Relaxed structures: PtPd3

In PtPd3, every Pd atom was replaced by Cu, Rh or Ir. Each began in the structure of PtPd3, and the atoms and the lattice relaxed within its symmetry.

PtPd3 (Cmmm), relaxed in r2SCAN+D3(BJ)-ATM+SOC (our DFT code):
{"group": "Cmmm", "cell": {"a": 5.518, "b": 7.814, "c": 2.757}, "sites": [["Pd", "2a", 0, 0, 0], ["Pd", "4f", 0.25, 0.25, 0.5], ["Pt", "2b", 0, 0.5, 0]]}

PtPd3 (Cmmm), relaxed in OFR2 (VASP):
{"group": "Cmmm", "cell": {"a": 5.498, "b": 7.791, "c": 2.748}, "sites": [["Pd", "2a", 0, 0, 0], ["Pd", "4f", 0.25, 0.25, 0.5], ["Pt", "2b", 0, 0.5, 0]]}

PtCu3 (Cmmm), relaxed in r2SCAN+D3(BJ)-ATM+SOC (our DFT code):
{"group": "Cmmm", "cell": {"a": 5.226, "b": 7.052, "c": 2.711}, "sites": [["Cu", "2a", 0, 0, 0], ["Cu", "4f", 0.25, 0.25, 0.5], ["Pt", "2b", 0, 0.5, 0]]}

PtCu3 (Cmmm), relaxed in OFR2 (VASP):
{"group": "Cmmm", "cell": {"a": 5.221, "b": 7.057, "c": 2.711}, "sites": [["Cu", "2a", 0, 0, 0], ["Cu", "4f", 0.25, 0.25, 0.5], ["Pt", "2b", 0, 0.5, 0]]}

PtRh3 (Cmmm), relaxed in r2SCAN+D3(BJ)-ATM+SOC (our DFT code):
{"group": "Cmmm", "cell": {"a": 5.411, "b": 7.655, "c": 2.709}, "sites": [["Pt", "2b", 0, 0.5, 0], ["Rh", "2a", 0, 0, 0], ["Rh", "4f", 0.25, 0.25, 0.5]]}

PtRh3 (Cmmm), relaxed in OFR2 (VASP):
{"group": "Cmmm", "cell": {"a": 5.402, "b": 7.641, "c": 2.705}, "sites": [["Pt", "2b", 0, 0.5, 0], ["Rh", "2a", 0, 0, 0], ["Rh", "4f", 0.25, 0.25, 0.5]]}

PtIr3 (Cmmm), relaxed in r2SCAN (our DFT code):
{"group": "Cmmm", "cell": {"a": 5.456, "b": 7.723, "c": 2.746}, "sites": [["Ir", "2a", 0, 0, 0], ["Ir", "4f", 0.25, 0.25, 0.5], ["Pt", "2b", 0, 0.5, 0]]}

PtIr3 (Cmmm), relaxed in PBEsol (our DFT code):
{"group": "Cmmm", "cell": {"a": 5.436, "b": 7.697, "c": 2.732}, "sites": [["Ir", "2a", 0, 0, 0], ["Ir", "4f", 0.25, 0.25, 0.5], ["Pt", "2b", 0, 0.5, 0]]}

PtIr3 (Cmmm), relaxed in LDA (VASP):
{"group": "Cmmm", "cell": {"a": 5.423, "b": 7.68, "c": 2.725}, "sites": [["Ir", "2a", 0, 0, 0], ["Ir", "4f", 0.25, 0.25, 0.5], ["Pt", "2b", 0, 0.5, 0]]}

PtIr3 (Cmmm), relaxed in r2SCAN+D3(BJ)-ATM+SOC (our DFT code):
{"group": "Cmmm", "cell": {"a": 5.454, "b": 7.717, "c": 2.741}, "sites": [["Ir", "2a", 0, 0, 0], ["Ir", "4f", 0.25, 0.25, 0.5], ["Pt", "2b", 0, 0.5, 0]]}

PtIr3 (Cmmm), relaxed in OFR2 (VASP):
{"group": "Cmmm", "cell": {"a": 5.447, "b": 7.709, "c": 2.739}, "sites": [["Ir", "2a", 0, 0, 0], ["Ir", "4f", 0.25, 0.25, 0.5], ["Pt", "2b", 0, 0.5, 0]]}

PtCu3 (Cmmm), held on the lattice of PtPd3, relaxed in r2SCAN (our DFT code):
{"group": "Cmmm", "cell": {"a": 5.527, "b": 7.847, "c": 2.762}, "sites": [["Cu", "2a", 0, 0, 0], ["Cu", "4f", 0.25, 0.25, 0.5], ["Pt", "2b", 0, 0.5, 0]]}

PtCu3 (Cmmm), held on the lattice of PtPd3, relaxed in PBEsol (our DFT code):
{"group": "Cmmm", "cell": {"a": 5.491, "b": 7.774, "c": 2.743}, "sites": [["Cu", "2a", 0, 0, 0], ["Cu", "4f", 0.25, 0.25, 0.5], ["Pt", "2b", 0, 0.5, 0]]}

PtCu3 (Cmmm), held on the lattice of PtPd3, relaxed in LDA (VASP):
{"group": "Cmmm", "cell": {"a": 5.452, "b": 7.714, "c": 2.724}, "sites": [["Cu", "2a", 0, 0, 0], ["Cu", "4f", 0.25, 0.25, 0.5], ["Pt", "2b", 0, 0.5, 0]]}

PtCu3 (Cmmm), held on the lattice of PtPd3, relaxed in r2SCAN+D3(BJ)-ATM+SOC (our DFT code):
{"group": "Cmmm", "cell": {"a": 5.518, "b": 7.814, "c": 2.757}, "sites": [["Cu", "2a", 0, 0, 0], ["Cu", "4f", 0.25, 0.25, 0.5], ["Pt", "2b", 0, 0.5, 0]]}

PtCu3 (Cmmm), held on the lattice of PtPd3, relaxed in OFR2 (VASP):
{"group": "Cmmm", "cell": {"a": 5.498, "b": 7.791, "c": 2.748}, "sites": [["Cu", "2a", 0, 0, 0], ["Cu", "4f", 0.25, 0.25, 0.5], ["Pt", "2b", 0, 0.5, 0]]}
